Relaxed structures: Fm-3m VN(100) on Pnma YAlO3(100)

9 cells of VN(100) on 2 of YAlO3(100), with [02-1] along [01-1]; the film is strained by +3.4% and −2.8% in the plane and +0.0% along its normal. The learned potential PET-MAD placed the film on the substrate, for up to three pairs of terminations. DFT then relaxed up to 6 Å on each side of the interface, with the rest of the substrate held and the rest of the film rigid, and the same atoms of each slab alone.

The interface (28 Al, 54 N, 84 O, 54 V and 28 Y atoms), relaxed in r2SCAN+rVV10:
248
Lattice="5.168 7.3587 0 -5.168 7.3587 0 0 0 43.2" pbc="T T F"
O -1.65 3.56 6.652
O -1.649 7.481 6.654
O 3.519 7.481 6.654
O -1.65 10.919 6.652
Y -2.442 5.521 7.307
Y 2.726 5.521 7.307
O 0.43 1.84 7.375
O 0.43 9.199 7.375
O -0.215 5.519 7.579
O -0.215 12.878 7.579
Al -0.123 3.587 7.654
Al -0.122 7.452 7.655
Al 5.046 7.452 7.655
Y -2.548 9.201 7.734
Y 2.62 9.201 7.734
Al -0.123 10.945 7.654
O 1.501 3.975 8.612
O -3.666 7.061 8.613
O 1.502 7.061 8.613
O 1.501 11.334 8.612
O -1.039 3.371 9.209
O -1.037 7.665 9.211
O 4.131 7.665 9.211
O -1.039 10.73 9.209
Y 0.117 5.519 9.922
Y 0.117 12.878 9.922
O -3.016 9.198 10.101
O 2.152 9.198 10.101
Al -2.587 7.375 10.211
Al 2.58 7.375 10.211
Al -2.587 11.021 10.212
Al 2.581 11.021 10.212
O -2.162 5.519 10.295
O 3.006 5.519 10.295
Y -0.051 1.84 10.539
Y -0.051 9.199 10.539
O 1.077 4.005 11.335
O -4.09 7.032 11.335
O 1.078 7.032 11.335
O 1.078 11.364 11.335
O -1.518 3.357 11.794
O -1.518 7.681 11.794
O 3.65 7.681 11.794
O -1.518 10.716 11.794
Y -2.645 5.519 12.616
Y 2.523 5.519 12.616
O 0.429 1.84 12.781
O 0.429 9.198 12.781
Al 0 0 12.892
Al 0 3.679 12.892
Al 0 7.359 12.892
Al 0 11.038 12.892
O -0.429 5.519 13.003
O -0.429 12.878 13.003
Y -2.523 9.198 13.168
Y 2.645 9.198 13.168
O 1.518 4.001 13.99
O -3.65 7.037 13.99
O 1.518 7.037 13.99
O 1.518 11.36 13.99
O -1.066 3.357 14.448
O -1.066 7.681 14.448
O 4.102 7.681 14.448
O -1.066 10.716 14.448
Y 0.061 5.519 15.27
Y 0.061 12.878 15.27
O -3.013 9.198 15.435
O 2.155 9.198 15.435
Al -2.584 3.679 15.546
Al 2.584 3.679 15.546
Al -2.584 7.359 15.546
Al 2.584 7.359 15.546
O -2.155 5.519 15.657
O 3.013 5.519 15.657
Y -0.061 1.84 15.822
Y -0.061 9.198 15.822
O 1.066 4.001 16.644
O -4.102 7.037 16.644
O 1.066 7.037 16.644
O 1.066 11.36 16.644
O -1.518 3.357 17.102
O -1.518 7.681 17.102
O 3.65 7.681 17.102
O -1.518 10.716 17.102
Y -2.645 5.519 17.924
Y 2.523 5.519 17.924
O 0.429 1.84 18.089
O 0.429 9.198 18.089
Al 0 0 18.2
Al 0 3.679 18.2
Al 0 7.359 18.2
Al 0 11.038 18.2
O -0.429 5.519 18.311
O -0.429 12.878 18.311
Y -2.523 9.198 18.476
Y 2.645 9.198 18.476
O 1.532 4.01 19.283
O -3.643 7.041 19.291
O 1.526 7.032 19.281
O 1.527 11.348 19.289
O -1.064 3.349 19.772
O -1.072 7.675 19.759
O 4.102 7.69 19.787
O -1.064 10.721 19.772
Y 0.023 5.519 20.539
Y 0.091 12.871 20.533
O -2.989 9.219 20.793
O 2.151 9.179 20.776
Al 2.587 3.717 20.864
Al 2.572 7.348 20.85
Al -2.592 7.353 20.883
Al 2.595 11.013 20.898
O -2.186 5.499 20.99
O 3.051 5.549 20.992
Y -0.089 1.845 21.202
Y -0.1 9.19 21.172
O 1.038 4.014 21.863
O 1.037 7.042 21.89
O -4.155 7.061 21.904
O 1.033 11.329 21.914
O -1.511 7.625 22.408
O -1.504 3.302 22.477
O -1.466 10.829 22.48
O 3.686 7.657 22.592
Y -2.704 5.457 23.308
Y 2.716 5.596 23.316
Al 0.138 3.775 23.421
Al -0.019 7.186 23.396
O 0.364 1.911 23.541
Al -4.989 7.381 23.529
O 0.135 9.138 23.543
Al 0.086 11.073 23.488
O -0.568 5.43 23.732
Y -2.513 9.286 23.869
O -0.231 12.919 23.897
Y 2.46 9.084 23.954
O 1.778 3.944 24.346
O -3.349 7.301 24.336
O 1.414 6.997 24.414
O 1.638 11.035 24.373
N -0.485 11.011 26.049
N -0.966 7.184 26.09
N 0.103 0.336 26.206
N -1.516 2.885 26.241
N -3.167 5.419 26.219
N -2.716 9.431 26.222
N 3.062 6.118 26.285
V -3.2 7.429 26.341
N 1.454 8.74 26.334
V 2.474 4.235 26.379
N 0.643 4.599 26.415
V -1.132 5.232 26.442
V 0.993 6.649 26.358
V -0.506 9.078 26.422
V 1.536 10.844 26.366
V -0.045 12.907 26.368
V 0.409 2.341 26.514
V 3.485 8.208 26.564
V -0.82 7.009 28.142
V -0.353 11.129 28.117
V -3.294 5.548 28.221
V -2.718 9.337 28.245
V 0.308 0.493 28.306
V -1.669 2.886 28.317
V 2.962 6.053 28.295
N -0.614 9.087 28.309
N -0.136 13.151 28.35
N 0.449 2.563 28.391
N 2.818 4.031 28.364
V 0.913 4.672 28.417
N -1.238 5.032 28.357
N 1.094 6.731 28.351
N -2.869 7.418 28.373
N 3.415 8.179 28.434
V 1.524 8.859 28.381
N 1.603 10.867 28.366
N -0.883 7.04 30.326
N -0.357 11 30.34
N 0.26 0.395 30.384
V 0.355 2.417 30.41
N -1.546 3.068 30.378
V 2.892 4.184 30.448
N 0.772 4.549 30.425
N -3.303 5.405 30.387
N 3.074 6.257 30.389
V 1.137 6.532 30.417
N 1.39 8.664 30.414
N -2.699 9.471 30.394
V 1.623 10.688 30.394
V -1.307 5.148 30.47
V -2.865 7.402 30.487
V 3.513 8.392 30.459
V -0.716 8.976 30.47
V -0.209 12.999 30.463
V 0.202 0.502 32.426
N 0.489 2.546 32.426
V -1.52 2.955 32.426
N 2.786 4.181 32.426
V 0.776 4.59 32.426
N -1.233 4.999 32.426
V -3.243 5.407 32.426
V 3.073 6.225 32.426
N 1.063 6.634 32.426
V -0.946 7.043 32.426
N -2.956 7.452 32.426
N 3.36 8.269 32.426
V 1.351 8.678 32.426
N -0.659 9.087 32.426
V -2.669 9.496 32.426
N 1.638 10.722 32.426
V -0.372 11.131 32.426
N -0.085 13.175 32.426
N 0.204 0.497 34.456
N -1.518 2.95 34.456
N 0.779 4.585 34.456
N -3.241 5.403 34.456
N 3.076 6.22 34.456
N -0.944 7.038 34.456
N 1.353 8.673 34.456
N -2.667 9.491 34.456
N -0.37 11.126 34.456
V 0.49 2.54 34.563
V 2.787 4.175 34.563
V -1.233 4.993 34.563
V 1.064 6.628 34.563
V -2.955 7.446 34.563
V 3.361 8.263 34.563
V -0.659 9.081 34.563
V 1.638 10.716 34.563
V -0.084 13.169 34.563
V 0.205 0.504 36.363
V -1.518 2.957 36.363
V 0.779 4.592 36.363
V -3.241 5.41 36.363
V 3.076 6.227 36.363
V -0.944 7.045 36.363
V 1.353 8.68 36.363
V -2.667 9.498 36.363
V -0.37 11.133 36.363
N 0.495 2.549 36.602
N 2.792 4.184 36.602
N -1.227 5.002 36.602
N 1.07 6.637 36.602
N -2.95 7.455 36.602
N 3.366 8.272 36.602
N -0.653 9.09 36.602
N 1.644 10.725 36.602
N -0.079 13.178 36.602

The strained slab of Fm-3m VN(100) alone (54 N and 54 V atoms), relaxed in r2SCAN+rVV10:
108
Lattice="5.168 7.3587 0 -5.168 7.3587 0 0 0 24" pbc="T T F"
N -2.878 9.715 6.701
N -0.425 11.165 6.691
N 0.05 0.666 6.835
N -1.678 3.161 6.758
N 0.615 4.778 6.825
N -3.427 5.581 6.799
N 2.992 6.339 6.789
N -1.126 7.241 6.762
N 1.222 8.751 6.775
V 0.232 2.768 7.04
V 2.807 4.269 7.009
V -1.502 5.348 7.032
V 1.075 6.717 7.036
V -3.171 7.789 7.027
V -0.903 9.226 7.006
V 1.568 10.673 7.008
V -0.267 13.137 7.027
V 3.294 8.473 7.056
V 0.735 4.856 8.825
V -3.331 5.544 8.797
V -1.159 7.119 8.819
V 1.322 8.972 8.825
V -2.804 9.518 8.813
V -0.579 11.32 8.792
V 0.134 0.673 8.917
N 0.346 2.737 8.925
V -1.748 3.011 8.876
N 2.631 4.245 8.933
V 2.781 6.296 8.861
N -0.768 9.232 8.905
N 1.453 10.955 8.949
N -0.247 13.329 8.926
N -1.339 5.104 8.958
N 0.867 6.903 8.961
N -3.088 7.543 8.976
N 3.272 8.335 8.962
N -3.337 5.533 10.949
N 1.175 8.956 10.936
N -2.779 9.543 10.949
N -0.583 11.296 10.947
N 0.022 0.691 10.986
V 0.429 2.759 11.044
N -1.667 3.119 10.963
N 0.679 4.803 10.952
N 2.934 6.371 10.966
N -1.091 7.154 10.958
V 3.06 8.422 11.03
V 2.523 4.215 11.063
V -1.206 5.035 11.068
V 0.968 6.961 11.069
V -3.221 7.446 11.078
V -0.775 9.104 11.065
V 1.358 11.059 11.085
V -0.177 13.354 11.052
V 0.048 0.649 13.017
N 0.336 2.693 13.017
V -1.674 3.102 13.017
N 2.632 4.329 13.017
V 0.623 4.737 13.017
N -1.387 5.146 13.017
V -3.397 5.555 13.017
V 2.92 6.373 13.017
N 0.91 6.782 13.017
V -1.1 7.19 13.017
N -3.11 7.599 13.017
N 3.207 8.417 13.017
V 1.197 8.826 13.017
N -0.813 9.235 13.017
V -2.823 9.643 13.017
N 1.484 10.87 13.017
V -0.526 11.278 13.017
N -0.239 13.323 13.017
N 0.051 0.645 15.048
N -1.672 3.098 15.048
N 0.625 4.733 15.048
N -3.395 5.551 15.048
N 2.922 6.368 15.048
N -1.098 7.186 15.048
N 1.199 8.821 15.048
N -2.82 9.639 15.048
N -0.524 11.274 15.048
V 0.336 2.688 15.154
V 2.633 4.323 15.154
V -1.387 5.14 15.154
V 0.91 6.776 15.154
V -3.109 7.593 15.154
V 3.207 8.411 15.154
V -0.812 9.229 15.154
V 1.484 10.864 15.154
V -0.238 13.317 15.154
V 0.051 0.651 16.954
V -1.672 3.104 16.954
V 0.625 4.74 16.954
V -3.395 5.557 16.954
V 2.922 6.375 16.954
V -1.098 7.193 16.954
V 1.199 8.828 16.954
V -2.82 9.645 16.954
V -0.524 11.281 16.954
N 0.342 2.696 17.194
N 2.638 4.332 17.194
N -1.381 5.149 17.194
N 0.916 6.785 17.194
N -3.104 7.602 17.194
N 3.213 8.42 17.194
N -0.807 9.238 17.194
N 1.49 10.873 17.194
N -0.233 13.326 17.194
